Relaxed structures: P63/mmc MnTe(11-20) on F-43m BeS(110)

2 cells of MnTe(11-20) on 6 of BeS(110), with [0001] along [1-10]; the film is strained by +4.7% and +2.4% in the plane and −2.3% along its normal. The learned potential PET-MAD placed the film on the substrate, for up to three pairs of terminations. DFT then relaxed up to 6 Å on each side of the interface, with the rest of the substrate held and the rest of the film rigid, and the same atoms of each slab alone.

The interface (66 Be, 44 Mn, 66 S and 44 Te atoms), relaxed in r2SCAN+rVV10:
220
Lattice="6.8798 0 0 0 14.5942 0 0 0 53.76" pbc="T T F"
S 1.717 3.59 6.705
S 5.157 3.59 6.705
S 1.717 8.455 6.705
S 5.157 8.455 6.705
S 1.717 13.319 6.705
S 5.157 13.319 6.705
Be 3.438 4.526 7.197
Be 6.877 4.526 7.197
Be 3.438 9.39 7.197
Be 6.877 9.39 7.197
Be 3.438 14.255 7.197
Be 6.877 14.255 7.197
S 0.002 1.22 8.513
S 3.441 1.22 8.513
Be 1.722 2.434 8.456
Be 5.162 2.434 8.456
S 0.002 6.085 8.513
S 3.441 6.085 8.513
Be 1.722 7.299 8.456
Be 5.162 7.299 8.456
S 0.002 10.949 8.513
S 3.441 10.949 8.513
Be 1.722 12.164 8.456
Be 5.162 12.164 8.456
S 1.72 3.641 10.211
S 5.16 3.641 10.211
Be 0.001 4.861 10.242
Be 3.441 4.861 10.242
S 1.72 8.506 10.211
S 5.16 8.506 10.211
Be 0.001 9.726 10.242
Be 3.441 9.726 10.242
S 1.72 13.371 10.211
S 5.16 13.371 10.211
Be 0.001 14.591 10.242
Be 3.441 14.591 10.242
S 0 1.216 11.935
S 3.44 1.216 11.935
Be 1.72 2.432 11.935
Be 5.16 2.432 11.935
S 0 6.081 11.935
S 3.44 6.081 11.935
Be 1.72 7.297 11.935
Be 5.16 7.297 11.935
S 0 10.946 11.935
S 3.44 10.946 11.935
Be 1.72 12.162 11.935
Be 5.16 12.162 11.935
Be 0 0 13.655
Be 3.44 0 13.655
S 1.72 3.649 13.655
S 5.16 3.649 13.655
Be 0 4.865 13.655
Be 3.44 4.865 13.655
S 1.72 8.513 13.655
S 5.16 8.513 13.655
Be 0 9.729 13.655
Be 3.44 9.729 13.655
S 1.72 13.378 13.655
S 5.16 13.378 13.655
S 0 1.216 15.375
S 3.44 1.216 15.375
Be 1.72 2.432 15.375
Be 5.16 2.432 15.375
S 0 6.081 15.375
S 3.44 6.081 15.375
Be 1.72 7.297 15.375
Be 5.16 7.297 15.375
S 0 10.946 15.375
S 3.44 10.946 15.375
Be 1.72 12.162 15.375
Be 5.16 12.162 15.375
Be 0 0 17.095
Be 3.44 0 17.095
S 1.72 3.649 17.095
S 5.16 3.649 17.095
Be 0 4.865 17.095
Be 3.44 4.865 17.095
S 1.72 8.513 17.095
S 5.16 8.513 17.095
Be 0 9.729 17.095
Be 3.44 9.729 17.095
S 1.72 13.378 17.095
S 5.16 13.378 17.095
S 0 1.216 18.815
S 3.44 1.216 18.815
Be 1.72 2.432 18.815
Be 5.16 2.432 18.815
S 0 6.081 18.815
S 3.44 6.081 18.815
Be 1.72 7.297 18.815
Be 5.16 7.297 18.815
S 0 10.946 18.815
S 3.44 10.946 18.815
Be 1.72 12.162 18.815
Be 5.16 12.162 18.815
S 1.721 3.676 20.468
S 5.159 3.676 20.468
Be 0 4.871 20.519
Be 3.44 4.877 20.5
Be 0 14.555 20.488
Be 3.44 14.559 20.508
S 1.715 8.525 20.568
S 5.164 8.525 20.568
Be 3.44 9.747 20.594
Be 0 9.752 20.574
S 1.724 13.33 20.569
S 5.156 13.33 20.569
S 0 1.264 22.12
S 3.44 1.254 22.125
Be 1.74 2.455 22.157
Be 5.14 2.455 22.156
S 3.44 6.096 22.242
S 0.001 6.034 22.262
Be 1.676 7.261 22.276
Be 5.205 7.261 22.275
S 3.44 10.915 22.441
S 0 10.962 22.379
Be 1.742 12.164 22.368
Be 5.138 12.165 22.368
Be 3.441 4.474 23.481
Be 0 14.467 23.543
Be 0.001 4.609 23.831
Be 3.44 0.237 23.89
S 1.737 3.523 23.877
S 5.144 3.523 23.877
Be 0.001 9.642 24.017
S 1.755 13.578 24.024
S 5.124 13.578 24.024
S 1.663 8.373 24.061
S 5.218 8.372 24.061
Be 3.441 9.484 24.063
Te 3.441 1.426 26.197
Te 0.001 5.101 26.28
Te 0.002 11.412 26.311
Mn 1.736 7.293 26.436
Mn 5.148 7.295 26.438
Mn 1.696 13.747 26.538
Mn 5.189 13.749 26.538
Te 3.442 9.56 26.585
Mn 1.73 3.226 27.98
Mn 5.151 3.223 27.984
Te 3.443 5.643 28.142
Te 0.003 0.769 28.166
Te 0.004 8.175 28.471
Mn 1.64 10.538 28.462
Mn 5.246 10.538 28.462
Te 3.444 12.821 28.478
Te 3.445 2.059 30.187
Te 0.004 4.366 30.205
Mn 1.72 6.768 30.316
Mn 5.168 6.77 30.318
Mn 1.748 14.275 30.328
Mn 5.141 14.274 30.331
Te 3.445 9.229 30.383
Te 0.004 11.837 30.396
Te 0.007 0.791 32.301
Mn 1.727 3.213 32.298
Mn 5.163 3.215 32.299
Te 3.442 5.636 32.296
Te 0.007 8.088 32.301
Mn 1.727 10.511 32.298
Mn 5.163 10.512 32.299
Te 3.442 12.933 32.296
Te 3.442 1.988 34.305
Te 0.007 4.44 34.31
Mn 1.727 6.862 34.307
Mn 5.163 6.863 34.308
Te 3.442 9.285 34.305
Te 0.007 11.737 34.31
Mn 1.727 14.159 34.307
Mn 5.163 14.161 34.308
Te 0.007 0.791 36.319
Mn 1.727 3.213 36.316
Mn 5.163 3.215 36.317
Te 3.442 5.636 36.314
Te 0.007 8.088 36.319
Mn 1.727 10.511 36.316
Mn 5.163 10.512 36.317
Te 3.442 12.933 36.314
Te 3.442 1.988 38.323
Te 0.007 4.44 38.328
Mn 1.727 6.862 38.325
Mn 5.163 6.863 38.326
Te 3.442 9.285 38.323
Te 0.007 11.737 38.328
Mn 1.727 14.159 38.325
Mn 5.163 14.161 38.326
Te 0.007 0.791 40.337
Mn 1.727 3.213 40.334
Mn 5.163 3.215 40.335
Te 3.442 5.636 40.332
Te 0.007 8.088 40.337
Mn 1.727 10.511 40.334
Mn 5.163 10.512 40.335
Te 3.442 12.933 40.332
Mn 1.724 6.864 42.324
Mn 5.162 6.865 42.325
Mn 1.724 14.161 42.324
Mn 5.162 14.162 42.325
Te 3.445 1.978 42.487
Te 0.006 4.449 42.491
Te 3.445 9.275 42.487
Te 0.006 11.746 42.491
Te 0.005 0.918 44.403
Te 3.446 5.515 44.4
Te 0.005 8.215 44.403
Te 3.446 12.812 44.4
Mn 1.719 3.219 44.789
Mn 5.161 3.215 44.808
Mn 1.719 10.516 44.789
Mn 5.161 10.512 44.808
Mn 1.725 6.864 46.159
Mn 5.163 6.864 46.161
Mn 1.725 14.161 46.159
Mn 5.163 14.161 46.161
Te 3.443 1.714 46.886
Te 0.006 4.72 46.893
Te 3.443 9.011 46.886
Te 0.006 12.017 46.893

The strained slab of P63/mmc MnTe(11-20) alone (44 Mn and 44 Te atoms), relaxed in r2SCAN+rVV10:
88
Lattice="6.8798 0 0 0 14.5942 0 0 0 35.84" pbc="T T F"
Te 3.411 8.511 7.304
Te 6.868 12.51 7.312
Te 6.828 4.606 7.849
Te 3.396 1.823 7.853
Mn 1.647 6.717 8.369
Mn 5.205 6.798 8.43
Mn 1.777 14.227 8.44
Mn 5.098 14.304 8.371
Mn 2.664 9.813 9.568
Mn 6.111 11.213 9.574
Mn 1.698 3.22 9.806
Mn 5.138 3.215 9.799
Te 0.048 8.424 9.952
Te 3.498 12.597 9.954
Te 6.875 0.885 10.183
Te 3.431 5.547 10.18
Te 3.443 1.963 12.055
Te 0.001 4.471 12.054
Te 3.458 9.177 12.13
Te 0.021 11.849 12.135
Mn 1.695 6.866 12.17
Mn 5.179 6.862 12.18
Mn 1.738 14.171 12.183
Mn 5.139 14.162 12.173
Mn 1.729 3.217 14.148
Mn 5.165 3.218 14.149
Te 3.444 5.64 14.146
Mn 1.729 10.514 14.148
Mn 5.165 10.515 14.149
Te 3.444 12.937 14.146
Te 0.008 0.795 14.151
Te 0.008 8.091 14.151
Te 3.444 1.991 16.155
Te 0.008 4.443 16.16
Mn 1.729 6.865 16.157
Mn 5.165 6.867 16.158
Te 3.444 9.288 16.155
Te 0.008 11.74 16.16
Mn 1.729 14.162 16.157
Mn 5.165 14.164 16.158
Te 0.008 0.795 18.169
Mn 1.729 3.217 18.166
Mn 5.165 3.218 18.167
Te 3.444 5.64 18.164
Te 0.008 8.091 18.169
Mn 1.729 10.514 18.166
Mn 5.165 10.515 18.167
Te 3.444 12.937 18.164
Te 3.444 1.991 20.173
Te 0.008 4.443 20.177
Mn 1.729 6.865 20.175
Mn 5.165 6.867 20.176
Te 3.444 9.288 20.173
Te 0.008 11.74 20.177
Mn 1.729 14.162 20.175
Mn 5.165 14.164 20.176
Te 0.008 0.795 22.186
Mn 1.729 3.217 22.183
Mn 5.165 3.218 22.185
Te 3.444 5.64 22.182
Te 0.008 8.091 22.186
Mn 1.729 10.514 22.183
Mn 5.165 10.515 22.185
Te 3.444 12.937 22.182
Mn 1.726 6.867 24.174
Mn 5.163 6.868 24.175
Mn 1.726 14.165 24.174
Mn 5.163 14.165 24.175
Te 3.447 1.982 24.337
Te 0.008 4.452 24.341
Te 3.447 9.279 24.337
Te 0.008 11.75 24.341
Te 3.447 5.518 26.249
Te 3.447 12.815 26.249
Te 0.006 0.921 26.252
Te 0.006 8.218 26.252
Mn 1.72 3.223 26.639
Mn 1.72 10.52 26.639
Mn 5.163 3.218 26.658
Mn 5.163 10.515 26.658
Mn 1.726 6.868 28.009
Mn 5.164 6.868 28.011
Mn 1.726 14.165 28.009
Mn 5.164 14.165 28.011
Te 3.444 1.717 28.736
Te 0.007 4.723 28.742
Te 3.444 9.014 28.736
Te 0.007 12.02 28.742
